Relaxed structures: R-3m SrNiF6(10-10) on R-3m LaCuO2(01-12)

2 cells of SrNiF6(10-10) on 4 of LaCuO2(01-12), with [1-210] along [20-2-1]; the film is strained by +4.3% and −4.3% in the plane and +0.3% along its normal. The learned potential PET-MAD placed the film on the substrate, for up to three pairs of terminations. DFT then relaxed up to 6 Å on each side of the interface, with the rest of the substrate held and the rest of the film rigid, and the same atoms of each slab alone.

The interface (24 Cu, 108 F, 24 La, 18 Ni, 48 O and 18 Sr atoms), relaxed in r2SCAN+rVV10:
240
Lattice="3.8319 6.0539 0 -11.4957 6.0539 0 0 0 50.4" pbc="T T F"
O -7.66 4.649 6.86
O -3.828 4.649 6.86
O 0.004 4.649 6.86
O -7.66 10.703 6.86
La -9.576 5.849 7.345
La -5.744 5.849 7.345
La -1.912 5.849 7.345
La 1.919 5.849 7.345
Cu -3.825 2.964 7.436
Cu 0.006 2.964 7.436
Cu -7.657 9.018 7.436
Cu -3.825 9.018 7.436
O 0.005 1.242 7.94
O -7.659 7.296 7.94
O -3.827 7.296 7.94
O 0.005 7.296 7.94
O -9.575 5.856 9.694
O -5.743 5.856 9.694
O -1.911 5.856 9.694
O 1.921 5.856 9.694
La 0 1.182 10.338
La -7.663 7.236 10.338
La -3.832 7.236 10.338
La 0 7.236 10.338
Cu -5.744 4.185 10.364
Cu -1.912 4.185 10.364
Cu 1.92 4.185 10.364
Cu -5.744 10.239 10.364
O -1.915 2.508 11.009
O -9.579 8.562 11.009
O -5.747 8.562 11.009
O -1.915 8.562 11.009
O 0 1.064 12.772
O -7.664 7.118 12.772
O -3.832 7.118 12.772
O 0 7.118 12.772
La -1.916 2.416 13.43
Cu -7.664 5.443 13.43
Cu -3.832 5.443 13.43
Cu 0 5.443 13.43
La -9.58 8.47 13.43
La -5.748 8.47 13.43
La -1.916 8.47 13.43
Cu -7.664 11.497 13.43
O -3.832 3.768 14.087
O 0 3.768 14.087
O -7.664 9.822 14.087
O -3.832 9.822 14.087
O -1.916 2.276 15.861
O -9.58 8.33 15.861
O -5.748 8.33 15.861
O -1.916 8.33 15.861
La -3.832 3.628 16.519
La 0 3.628 16.519
Cu -9.58 6.655 16.519
Cu -5.748 6.655 16.519
Cu -1.916 6.655 16.519
Cu 1.916 6.655 16.519
La -7.664 9.682 16.519
La -3.832 9.682 16.519
O -5.748 4.981 17.176
O -1.916 4.981 17.176
O 1.916 4.981 17.176
O -5.748 11.034 17.176
O -3.761 3.462 18.935
O -0.073 3.524 18.877
O -3.859 9.448 18.928
O -7.613 9.446 18.967
Cu -0.01 1.895 19.633
La -5.752 4.725 19.609
La 1.953 4.793 19.607
La -1.906 5.048 19.57
Cu -7.587 7.796 19.636
O -0.038 0.145 19.719
Cu -3.931 7.83 19.71
Cu 0.182 7.897 19.71
La -5.778 10.92 19.785
O -7.566 6.144 20.314
O -3.956 6.138 20.324
O 0.142 6.196 20.261
O 1.201 3.744 21.566
O -1.897 4.088 21.681
Cu 1.22 1.957 21.757
O -5.058 9.977 21.885
Cu -1.649 2.336 22.003
O -5.712 4.33 21.985
O -10.056 6.23 22.128
Cu -1.889 8.606 22.117
O -1.828 6.867 22.282
La 0.064 5.51 22.642
Cu -5.347 8.441 22.633
La -7.624 5.787 22.719
O 2.162 6.726 22.68
La -3.697 5.527 22.763
F -8.451 8.247 22.883
O -5.578 6.868 23.403
La -7.72 11.742 23.857
F -1.65 4.674 24.318
F 1.581 4.653 24.377
F 0.943 1.855 24.452
Ni -8.804 8.511 24.656
F -7.182 9.336 24.762
F -3.12 6.82 24.949
F -4.276 4.68 25.01
F -8.016 6.336 24.971
Ni -2.725 5.309 25.824
Sr -5.661 6.828 26.003
Sr 0.118 3.74 26.184
F -7.392 11.67 26.248
F -1.887 8.862 26.347
F -1.116 5.946 26.432
F -9.127 8.762 26.384
F -2.424 3.733 26.554
F -1.111 1.702 26.712
F 1.433 5.716 26.941
F -4.477 8.88 26.947
F -7.02 4.94 27.001
F -3.763 5.843 27.232
Ni 2.994 6.285 27.667
Ni -2.844 9.376 27.73
Sr -0.004 7.837 27.952
Sr -5.652 10.907 28.084
F -10.78 6.944 28.36
F 0.146 3.724 28.522
F -5.126 3.872 28.484
F -5.659 6.81 28.466
F -2.549 7.79 28.458
F -8.24 10.804 28.493
F -8.189 6.823 29.091
F 2.008 6.911 29.071
F -6.905 8.905 29.103
F -2.434 3.757 29.172
F -1.172 5.87 29.152
F -3.762 9.851 29.188
Ni -0.876 4.295 29.898
Sr -3.741 5.824 29.903
Ni -6.621 7.329 29.876
Sr -9.47 8.859 30.031
F 0.089 7.831 30.512
F -5.654 10.864 30.523
F -0.615 2.716 30.59
F 0.664 4.855 30.618
F -6.363 5.743 30.59
F -5.084 7.882 30.618
F -4.954 3.891 31.231
F -10.702 6.918 31.231
F -2.397 7.807 31.2
F -8.145 10.834 31.2
F -1.781 4.803 31.322
F -7.528 7.83 31.322
Sr 2.004 6.832 31.934
Ni -0.866 8.349 31.93
Sr -3.744 9.859 31.934
Ni -6.613 11.376 31.93
F -3.78 5.839 32.538
F -9.527 8.866 32.538
F -0.615 6.752 32.63
F -6.363 9.779 32.63
F -3.168 2.837 32.658
F -8.916 5.864 32.658
F -0.481 2.762 33.24
F -6.229 5.789 33.24
F 0.794 4.9 33.271
F -4.954 7.927 33.271
F -1.781 8.839 33.362
F -7.528 11.866 33.362
Ni 1.05 3.304 33.969
Sr -1.828 4.814 33.973
Ni -4.697 6.331 33.969
Sr -7.576 7.841 33.973
F 1.968 6.848 34.578
F -3.78 9.875 34.578
F -4.447 4.734 34.67
F -3.168 6.873 34.698
F -10.195 7.761 34.67
F -8.916 9.9 34.698
F -3.038 2.882 35.311
F -8.786 5.909 35.311
F -0.481 6.798 35.28
F -6.229 9.825 35.28
F 0.135 3.794 35.402
F -5.612 6.821 35.402
Ni 1.05 7.34 36.009
Sr -1.828 8.85 36.013
Ni -4.697 10.367 36.009
Sr -7.576 11.877 36.013
F -1.863 4.83 36.617
F -7.611 7.857 36.617
F -1.252 1.828 36.737
F -7 4.855 36.737
F 1.301 5.743 36.71
F -4.447 8.77 36.71
F -4.313 4.78 37.32
F -10.061 7.807 37.32
F -3.038 6.918 37.351
F 0.135 7.83 37.442
F -8.786 9.945 37.351
F -5.612 10.857 37.442
Ni -2.78 5.321 38.044
Ni -8.528 8.348 38.044
Sr 0.09 3.811 38.063
Sr -5.658 6.838 38.063
F -2.496 3.731 38.748
F -8.244 6.758 38.748
F -1.245 5.851 38.787
F -6.992 8.879 38.787
F -1.765 8.877 38.77
F -7.513 11.905 38.77
F -1.072 1.892 39.449
F -6.82 4.919 39.449
F 1.493 5.825 39.358
F -4.255 8.852 39.358
F -3.733 5.814 39.455
F -9.481 8.841 39.455
Sr 0.141 7.843 40.081
Sr -5.607 10.87 40.081
Ni 2.987 6.356 40.171
Ni -2.76 9.383 40.171
F 0.08 3.907 40.765
F -5.667 6.934 40.765
F -2.516 7.799 40.905
F -8.264 10.826 40.905
F -5.069 3.819 40.984
F -10.817 6.846 40.984
F -2.412 3.777 41.468
F -8.16 6.804 41.468
F 1.973 6.853 41.518
F -3.775 9.88 41.518
F -1.12 5.97 41.574
F -6.868 8.997 41.574
Sr -3.75 5.87 41.987
Sr -9.498 8.896 41.987
Ni -0.866 4.327 42.235
Ni -6.614 7.354 42.235
F -0.509 2.728 42.874
F -6.256 5.755 42.874
F 0.651 4.822 42.982
F -5.097 7.849 42.982
F -1.874 4.821 43.599
F -7.622 7.848 43.599

The strained slab of R-3m SrNiF6(10-10) alone (108 F, 18 Ni and 18 Sr atoms), relaxed in r2SCAN+rVV10:
144
Lattice="3.8319 6.0539 0 -11.4957 6.0539 0 0 0 33.6" pbc="T T F"
F -1.744 4.815 7.212
F -7.491 7.844 7.212
F -10.005 7.816 7.85
F -4.257 4.788 7.852
F -3.12 6.897 7.935
F -8.867 9.925 7.939
Ni -2.741 5.306 8.583
Ni -8.489 8.332 8.583
Sr 0.151 3.767 8.79
Sr -5.597 6.794 8.789
F -8.2 6.697 9.249
F -2.451 3.672 9.252
F -1.185 5.862 9.336
F -1.738 8.813 9.276
F -6.934 8.887 9.338
F -7.485 11.842 9.276
F 1.481 5.791 9.816
F -4.267 8.817 9.817
F -1.086 1.822 9.877
F -6.834 4.848 9.874
F -3.689 5.735 10.048
F -9.438 8.759 10.049
Ni 3.006 6.296 10.618
Ni -2.742 9.323 10.617
Sr 0.105 7.829 10.689
Sr -5.643 10.856 10.688
F 0.124 3.808 11.315
F -5.623 6.835 11.315
F -8.248 10.768 11.35
F -5.08 3.808 11.418
F -10.828 6.833 11.421
F -2.5 7.743 11.352
F -2.355 3.771 11.997
F -1.113 5.895 12.036
F -8.103 6.798 11.997
F 2.011 6.808 12.013
F -6.86 8.922 12.036
F -3.737 9.836 12.012
Ni -0.821 4.305 12.729
Sr -3.694 5.813 12.687
Ni -6.569 7.332 12.729
Sr -9.441 8.84 12.687
F 0.129 7.845 13.349
F -5.619 10.872 13.349
F -0.565 2.709 13.421
F 0.713 4.849 13.448
F -6.313 5.736 13.421
F -5.034 7.876 13.448
F -2.348 7.8 14.03
F -8.095 10.827 14.03
F -4.904 3.885 14.062
F -10.652 6.912 14.062
F -1.731 4.796 14.152
F -7.479 7.823 14.152
Sr 2.054 6.825 14.764
Ni -0.816 8.342 14.76
Sr -3.694 9.852 14.764
Ni -6.564 11.369 14.76
F -3.73 5.832 15.368
F -9.478 8.859 15.368
F -3.118 2.831 15.488
F -8.866 5.858 15.488
F -0.566 6.745 15.461
F -6.313 9.772 15.461
F -0.432 2.755 16.07
F 0.844 4.894 16.102
F -6.179 5.782 16.07
F -4.904 7.92 16.102
F -1.731 8.832 16.192
F -7.479 11.859 16.192
Ni 1.1 3.297 16.8
Sr -1.778 4.807 16.804
Ni -4.648 6.324 16.8
Sr -7.526 7.834 16.804
F 2.018 6.841 17.408
F -3.73 9.868 17.408
F -4.397 4.727 17.5
F -3.118 6.867 17.528
F -10.145 7.754 17.5
F -8.866 9.894 17.528
F -2.988 2.876 18.141
F -8.736 5.902 18.141
F -0.432 6.791 18.11
F -6.179 9.818 18.11
F 0.185 3.787 18.232
F -5.563 6.814 18.232
Ni 1.1 7.333 18.84
Sr -1.778 8.843 18.843
Ni -4.648 10.36 18.84
Sr -7.526 11.87 18.843
F -1.814 4.823 19.448
F -7.562 7.85 19.448
F 1.35 5.736 19.54
F -4.397 8.763 19.54
F -1.202 1.822 19.568
F -6.95 4.849 19.568
F -4.263 4.773 20.15
F -2.988 6.912 20.181
F -10.011 7.8 20.15
F -8.736 9.938 20.181
F 0.185 7.823 20.272
F -5.563 10.85 20.272
Sr 0.14 3.805 20.894
Ni -2.73 5.314 20.874
Sr -5.608 6.832 20.894
Ni -8.478 8.341 20.874
F -2.446 3.724 21.578
F -1.195 5.845 21.618
F -8.194 6.751 21.578
F -6.943 8.872 21.618
F -1.715 8.871 21.6
F -7.463 11.898 21.6
F 1.543 5.819 22.188
F -4.205 8.846 22.188
F -1.022 1.885 22.279
F -6.77 4.912 22.279
F -3.684 5.807 22.286
F -9.431 8.834 22.286
Sr 0.191 7.836 22.912
Sr -5.557 10.863 22.912
Ni 3.037 6.35 23.001
Ni -2.711 9.377 23.001
F 0.13 3.901 23.595
F -5.618 6.928 23.595
F -2.466 7.792 23.735
F -8.214 10.819 23.735
F -5.019 3.812 23.814
F -10.767 6.839 23.814
F -2.362 3.771 24.299
F -8.11 6.798 24.299
F 2.023 6.847 24.348
F -3.725 9.874 24.348
F -1.07 5.964 24.404
F -6.818 8.991 24.404
Sr -3.7 5.863 24.817
Sr -9.448 8.89 24.817
Ni -0.816 4.32 25.066
Ni -6.564 7.347 25.066
F -0.459 2.721 25.704
F -6.206 5.748 25.704
F 0.7 4.816 25.812
F -5.047 7.843 25.812
F -1.824 4.814 26.429
F -7.572 7.841 26.429
